Relaxed structures from a DFT study of an O vacancy near the interface of amorphous HfO2 on amorphous InGaZn4O7

They can include metastable forms and reference structures, such as a clean host or a free molecule. Learned potentials proposed many of the starting structures, and made any amorphous part.

A periodic cell (Ga22Hf80In22O313Zn88, charge +2), relaxed in HSE06:
525
Lattice="11 11 0 -11 11 0 0 0 26.5684" pbc="T T T"
O -6.634 8.583 0.138
O 4.378 8.601 0.086
O -0.078 18.106 0.534
O 2.943 6.475 0.622
O -0.084 7.115 0.563
O 2.907 17.467 0.656
In 1.544 2.526 0.807
In 1.477 13.482 0.85
O -4.255 8.954 0.935
O 6.755 8.964 0.906
O -1.304 9.488 0.883
O -1.285 20.508 0.881
Zn 0.171 21.798 1.05
Zn -3.673 7.093 1.125
Zn 0.147 10.771 1.063
Zn -3.667 18.106 1.104
O -4.847 5.536 1.319
O -4.836 16.547 1.293
O 1.337 4.471 1.439
Zn 2.855 8.366 1.407
Zn -5.094 12.781 1.427
Zn 5.899 12.768 1.406
Zn -8.155 8.36 1.468
O -9.154 9.955 1.541
O 1.854 9.959 1.486
O -5.827 10.965 1.539
O 5.138 10.962 1.501
O 1.262 15.442 1.462
In -3.032 10.497 1.571
In 7.975 10.497 1.567
Zn 4.418 6.031 1.945
O -0.093 1.603 1.986
O -0.121 12.56 2.017
Zn 4.411 17.037 1.968
Zn -0.839 7.923 2.203
Zn -7.675 11.05 2.173
Zn 3.31 11.051 2.178
Zn -0.819 18.932 2.175
O -3.172 12.42 2.277
O 7.845 12.42 2.272
O -8.336 12.873 2.434
Zn -5.469 9.134 2.549
Zn 5.524 9.155 2.503
O 2.633 12.859 2.472
O -5.562 14.228 2.588
O 5.436 14.19 2.6
O -2.072 15.109 2.644
Ga -1.67 2.356 2.731
O -2.09 4.116 2.677
Zn -4.07 4.357 2.7
Ga -1.684 13.345 2.748
Zn -4.051 15.373 2.663
O -2.572 7.22 2.794
O 4.215 7.812 2.843
O -2.558 18.232 2.763
O -6.779 7.796 2.887
Zn 1.495 5.162 3.194
Zn 1.49 16.159 3.197
O 3.475 5.413 3.584
O -3.928 9.936 3.579
O 7.044 9.949 3.57
O 3.469 16.399 3.6
O 0.136 17.507 3.639
Zn 1.012 1.838 3.69
O 0.13 6.485 3.669
Zn 0.994 12.841 3.725
In -7.232 14.208 3.716
In 3.757 14.201 3.723
O -0.732 9.15 3.934
O -0.737 20.165 3.919
O -6.993 10.566 4.022
O 3.997 10.575 4.027
In -1.936 5.68 4.133
In -1.913 16.681 4.087
O 1.76 3.515 4.41
Zn -2.779 8.636 4.424
Zn 8.217 8.64 4.375
Zn -5.19 11.204 4.402
Zn 5.79 11.24 4.398
O 1.748 14.519 4.425
O -1.015 1.877 4.473
O -1.025 12.865 4.486
O -3.888 4.87 4.622
Ga 3.617 7.049 4.569
O 2.192 8.358 4.582
O -3.856 15.862 4.583
Ga 3.62 18.015 4.626
O 2.201 19.34 4.592
Zn -0.85 10.929 4.731
Zn 10.142 10.945 4.705
Ga 0.415 7.932 4.786
Ga 0.415 18.948 4.763
O -5.95 13.058 5.017
O -9.7 11.298 5.081
O 1.296 11.308 5.114
O 5.02 13.083 5.058
Ga -8.247 10.014 5.172
Ga 2.742 10.026 5.181
Zn -4.593 14.348 5.443
Zn 6.381 14.367 5.503
O 5.068 7.392 5.649
O -2.685 18.177 5.636
O -2.688 7.176 5.689
O -5.932 7.378 5.702
O -0.91 15.943 5.83
Zn 1.067 4.663 5.882
O -0.931 4.948 5.877
Zn 1.086 15.664 5.901
Zn -4.443 17.149 6.005
Zn -1.407 3.042 6.084
Zn -4.449 6.148 6.075
O 8.92 10.454 6.121
Zn -1.401 14.049 6.078
O 2.394 6.09 6.191
O -2.048 10.434 6.157
O 2.418 17.073 6.232
O -4.954 10.81 6.39
O 6.022 10.865 6.388
Ga 1.223 1.325 6.64
O 0.114 7.925 6.596
O 0.113 18.932 6.572
Zn 5.387 8.988 6.69
Zn -6.287 12.27 6.74
Ga 1.227 12.329 6.677
O -3.196 13.411 6.722
O 7.792 13.429 6.746
Zn -5.648 8.944 6.822
Zn 4.689 12.324 6.796
O -5.561 15.532 6.828
O 0.491 2.966 6.901
O -7.702 9.478 6.893
O 3.287 9.497 6.903
O 0.488 13.966 6.926
O 5.41 15.524 6.912
Ga -3.299 11.499 6.966
Ga 7.696 11.524 6.954
Zn 3.759 5.29 7.331
In -1.497 6.551 7.348
In -1.485 17.547 7.276
Zn -0.806 20.568 7.328
Zn -0.799 9.552 7.4
O -8.105 12.097 7.392
Zn 2.012 7.659 7.531
O 2.883 12.129 7.468
Zn 3.752 16.317 7.475
Zn 2.038 18.67 7.542
O 0.175 0.265 7.723
O 0.242 11.219 7.769
O -3.275 16.493 7.947
O -3.306 5.522 8.028
O 6.384 8.341 8.282
O -4.676 8.321 8.424
O -5.678 13.017 8.434
In -4.348 14.648 8.363
In 6.629 14.677 8.44
Ga -8.306 10.444 8.482
Ga 2.667 10.434 8.511
O 5.27 13.05 8.526
Zn 0.712 3.891 8.681
O 2.692 4.112 8.723
O 3.562 6.883 8.723
Zn 0.675 14.88 8.713
O -0.267 16.58 8.709
O -1.613 19.4 8.716
O -0.212 5.609 8.764
O -1.576 8.378 8.788
O -3.243 11.262 8.772
O 7.699 11.276 8.765
O 3.524 17.879 8.78
O 1.532 9.015 8.942
O 2.635 15.145 8.931
O 1.504 20.076 8.885
Zn -7.606 13.341 9.123
Zn 3.351 13.354 9.237
Ga 0.285 0.939 9.44
Zn 4.666 8.353 9.353
Ga 0.307 11.9 9.484
In -4.18 17.466 9.51
In -4.224 6.504 9.614
O -6.783 10.229 9.627
O 4.222 10.231 9.626
Zn 5.739 11.556 9.636
Zn -6.397 8.304 9.651
Zn -5.275 11.608 9.703
O -0.253 2.621 9.791
In -3.276 9.363 9.825
In 7.702 9.367 9.768
O -8.911 11.809 9.829
O -0.27 13.571 9.806
O 2.095 11.729 9.913
O -5.55 15.898 9.96
O 5.394 15.952 10.076
In -0.11 19.955 10.222
In 3.403 5.474 10.256
In -0.034 8.904 10.347
O -0.804 10.858 10.436
O 10.141 10.911 10.391
Zn -2.696 12.372 10.404
O -3.58 14.134 10.372
O 7.378 14.121 10.425
In 3.341 16.558 10.43
Ga -0.69 16.933 10.431
Ga -0.662 5.897 10.491
Zn 8.253 12.344 10.469
O 6.125 7.994 10.748
O -2.535 17.13 10.844
O -2.521 6.102 10.867
O -4.773 8.069 10.941
O -6.739 12.969 10.922
O -4.038 11.014 11.112
O 6.888 10.987 11.11
O 4.091 13.108 11.079
O 0.482 18.18 11.07
O 0.488 7.117 11.26
Zn -5.385 14.371 11.309
Zn 5.574 14.381 11.371
O -2.008 8.884 11.517
In -7.646 10.976 11.507
O -2.066 19.903 11.457
Zn -2.561 4.262 11.637
O -7.247 7.339 11.617
In 3.357 10.924 11.577
Zn -2.53 15.278 11.589
Zn -0.212 2.642 11.74
O 2.445 4.416 11.748
O -0.52 15.567 11.681
O -0.555 4.553 11.759
Zn -0.218 13.628 11.764
O 3.773 6.874 11.91
O -9.398 9.913 11.97
O 1.668 9.699 12.082
O 2.421 15.717 12.13
Zn 2.018 19.034 12.094
Zn -1.57 10.652 12.247
Zn -8.205 13.611 12.21
Zn 2.083 7.825 12.289
Zn 9.457 10.622 12.254
O -1.902 12.635 12.296
O 9.111 12.606 12.314
Ga 5.229 7.911 12.388
Zn 2.732 13.699 12.356
Zn -2.703 7.373 12.463
Zn -2.652 18.397 12.495
Ga -5.817 8.052 12.601
O 4.743 9.651 12.645
O -6.257 9.892 12.704
O 1.047 12.825 12.948
O 1.07 1.936 12.953
Zn -4.538 10.843 12.954
Zn 6.383 10.792 12.968
O -5.916 15.051 13.124
Zn 0.586 16.477 13.053
Zn 0.31 5.553 13.216
O 5.158 15.027 13.203
Zn 3.336 5.169 13.315
O -4.41 7.072 13.406
O 6.552 7.083 13.368
O -7.375 12.202 13.424
O 3.782 11.857 13.478
O -2.834 15.138 13.511
O -2.815 4.115 13.567
Zn 1.09 10.79 13.743
Zn -9.926 10.851 13.691
O 1.458 18.144 13.714
O -1.359 6.611 13.827
O 6.573 12.626 13.818
O -4.442 12.685 13.774
Zn 3.479 15.969 13.791
O -1.421 17.675 13.836
Zn -4.492 5.131 13.937
O 1.922 6.551 13.86
O -0.827 10.058 13.92
Ga -2.704 13.324 13.854
Ga 8.302 13.282 13.884
Zn -4.536 16.128 13.897
O -0.785 20.972 13.905
O 7.222 9.63 14.302
O -3.821 9.675 14.348
Zn -0.23 19.116 14.321
O 2.928 14.122 14.374
Zn -0.667 8.23 14.535
O -6.447 8.1 14.604
Zn 4.082 10.183 14.628
Zn -6.912 10.361 14.611
Hf -6.172 13.332 14.597
O -0.08 15.256 14.588
O -0.147 4.227 14.715
Hf 4.81 13.227 14.671
O 2.941 3.545 14.761
Hf 1.085 2.656 14.936
O 4.481 8.104 14.917
O -8.723 9.715 14.858
O 2.218 9.667 15.027
Hf 1.089 13.652 14.964
O -1.689 12.59 15.203
O 9.377 12.59 15.218
Hf -1.737 16.266 15.29
Hf -1.77 5.248 15.399
Hf 8.802 10.321 15.434
Hf -2.259 10.447 15.428
Hf 2.608 18.709 15.371
Hf 2.558 7.626 15.546
Hf -4.487 7.874 15.506
Hf 6.573 7.89 15.471
O -9.971 11.787 15.51
O 3.037 16.73 15.503
O -3.746 16.913 15.515
O -3.756 5.92 15.604
O 0.962 11.812 15.575
O -6.244 11.757 15.95
O 0.558 7.894 16.022
O -2.42 8.316 15.973
O 4.749 11.759 16.041
O -5.825 14.784 16.022
O 5.024 14.779 16.068
O 0.672 18.946 16.112
O -2.483 19.359 16.122
O -2.865 3.781 16.241
O -2.842 14.812 16.233
O 7.586 11.511 16.557
O -3.491 11.558 16.571
O 2.888 6.005 16.654
O -0.77 9.995 16.672
O -0.703 20.989 16.709
O 1.585 3.109 16.85
O 1.78 14.279 16.786
Hf 3.302 4.192 16.938
O 5.943 9.297 16.921
Hf -9.652 10.244 16.853
Hf 1.307 10.269 16.899
O -5.616 6.616 17.001
O -5.11 9.151 16.976
O 5.641 6.741 17.082
O -8.043 8.767 17.12
O -1.228 17.017 17.056
O -1.243 6.021 17.166
Hf 8.729 13.116 17.242
Hf 3.309 15.614 17.194
Hf -2.314 13.169 17.274
Hf -4.473 4.724 17.369
O 2.861 8.7 17.36
Hf -4.432 15.838 17.365
Hf -0.896 8.007 17.491
Hf -0.824 18.976 17.508
Hf -5.188 11.127 17.653
Hf 5.874 11.263 17.663
O -0.85 3.52 18.149
Hf 4.691 8.2 18.054
O -9.128 11.673 18.102
O 1.922 11.695 18.088
O -0.781 14.515 18.064
Hf -6.527 7.947 18.173
O -0.899 1.02 18.336
O -0.885 12.038 18.296
O 7.167 13.834 18.302
O -3.791 13.957 18.373
O -6.256 15.397 18.418
O 2.96 17.259 18.361
Hf 0.868 13.296 18.506
O 4.842 15.29 18.534
Hf 0.787 2.251 18.573
O 0.374 9.282 18.62
O 0.53 20.218 18.64
O -3.384 5.8 18.747
O -3.313 16.869 18.781
O -2.281 8.656 18.88
O -6.306 9.926 18.944
O 4.805 10.03 18.931
O -2.196 19.66 18.942
O -3.557 11.329 19.02
O 7.447 11.322 19.047
O 2.244 3.935 19.131
O -5.974 12.543 19.141
Hf -1.532 5.124 19.235
O 2.277 14.827 19.172
Hf -1.439 16.12 19.186
O 0.145 17.65 19.181
O 0.278 6.715 19.316
O 5.068 12.563 19.26
Hf -1.7 10.621 19.569
Hf 9.252 10.621 19.627
O -5.413 7.458 19.846
O 5.586 7.514 19.794
Hf -6.84 14.31 20.057
Hf 4.124 14.259 20.127
Hf 1.773 16.698 20.079
Hf -3.392 7.728 20.306
Hf 7.651 7.656 20.268
Hf 7.133 13.024 20.336
O -2.452 3.65 20.411
Hf 1.604 5.511 20.374
Hf 1.094 8.712 20.361
Hf -3.807 13.031 20.351
O -2.354 14.628 20.417
Hf -6.686 11.048 20.525
O 0.629 12.961 20.502
Hf 1.102 19.923 20.479
O 0.521 2.084 20.575
O 2.68 7.361 20.576
O 2.412 10.232 20.582
O -8.635 10.446 20.638
Hf 4.352 11.003 20.58
O -0.068 15.639 20.749
O 2.666 18.59 20.674
O -0.221 4.678 20.874
O -2.035 12.121 20.854
O 8.899 12.151 20.89
O -2.102 6.436 20.971
O -0.146 10.278 21.02
O -2.043 17.383 20.952
O -0.193 21.414 21.04
O -7.714 12.774 21.099
O -5.138 14.474 21.068
O 3.278 12.649 21.182
O 5.827 14.43 21.152
O 3.484 15.985 21.205
O 3.406 4.824 21.311
O -2.688 9.517 21.25
O 8.298 9.528 21.287
O -4.907 11.561 21.419
O 6.126 11.538 21.465
Hf -0.962 13.73 21.555
Hf -1.129 2.77 21.659
Hf -6.365 7.413 21.681
Hf 4.659 7.376 21.654
Hf 1.544 11.657 21.841
O 4.722 9.433 21.853
O -6.352 9.48 21.862
Hf -9.452 11.877 21.894
O -0.016 7.906 22.037
O -0.09 18.98 22.034
O 6.697 7.947 22.136
O -4.351 8.03 22.175
O 1.339 16.928 22.32
O 1.325 5.81 22.445
Hf -0.83 16.872 22.477
O -5.294 5.91 22.628
O 5.674 5.872 22.586
Hf -0.951 5.963 22.615
Hf 6.612 10.001 22.684
Hf -4.503 10.078 22.721
O -3.27 13.492 22.656
O 7.808 13.57 22.704
Hf -1.148 9.807 22.822
O 1.573 3.045 22.902
O -0.188 12.125 22.923
Hf -1.095 20.884 22.879
O -0.213 1.119 23.033
O -9.528 9.712 22.966
O 1.568 9.683 23.014
O 1.658 14.237 22.957
Hf -4.511 15.073 22.977
Hf 6.461 15.088 23.009
Hf 2.816 4.459 23.248
O -0.773 14.919 23.196
Hf 2.869 15.666 23.151
O -0.8 3.964 23.3
O 3.545 7.379 23.352
O -2.788 16.475 23.44
O 3.516 18.271 23.362
O -2.827 5.472 23.483
Hf 1.522 7.657 23.487
Hf 1.477 18.69 23.45
O -2.756 10.813 23.556
O 8.261 10.895 23.559
O -6.419 14.434 23.627
O 4.548 14.497 23.647
O -2.111 8.117 23.691
O -8.456 11.864 23.709
O 2.325 11.963 23.769
O -2.191 19.295 23.789
Hf -3.967 7.099 24.095
Hf -3.907 18.086 24.093
O -5.303 11.571 24.224
O 5.689 11.622 24.252
O -0.07 6.698 24.529
O -4.968 8.906 24.506
O 6.052 8.905 24.473
Hf 0.492 13.442 24.492
O -0.092 17.733 24.462
Hf 0.378 2.48 24.565
Hf -3.266 12.474 24.63
O -0.292 9.658 24.728
Hf 7.675 12.486 24.657
O 2.427 5.691 24.833
O -0.243 20.692 24.782
Hf -6.919 12.821 24.866
Hf 4.014 12.87 24.856
Zn -1.911 15.118 24.902
O 2.387 16.684 24.859
Zn -1.961 4.129 24.996
Hf -9.17 10.433 24.952
Hf 1.799 10.408 24.999
O -3.855 14.543 24.965
O 7.108 14.562 24.999
O -1.492 13.065 25.087
O -1.549 2.096 25.201
O -5.456 6.109 25.24
O 5.576 6.096 25.211
O 2.142 19.441 25.24
O 2.079 8.385 25.302
O 2.353 2.95 25.442
Hf 3.897 7.152 25.436
Hf 3.846 18.145 25.478
O 2.338 13.899 25.576
Hf -1.178 8.093 25.662
O 3.623 11.005 25.742
O -0.071 15.097 25.72
Hf -1.181 19.108 25.651
O -0.074 4.123 25.796
O -7.365 11.018 25.823
O -2.866 7.052 25.898
O -2.838 18.005 25.898
O 0.839 0.909 26.021
O 0.787 11.86 26.039
Hf -5.47 10.151 26.112
Hf 5.528 10.178 26.055
O -3.746 11.367 26.301
O 7.241 11.38 26.322
Zn -5.111 15.388 26.263
Zn 5.837 15.392 26.287
Hf 1.073 5.664 26.407
O -5.939 13.602 26.399
O 5.03 13.596 26.392
Hf 1.04 16.61 26.414
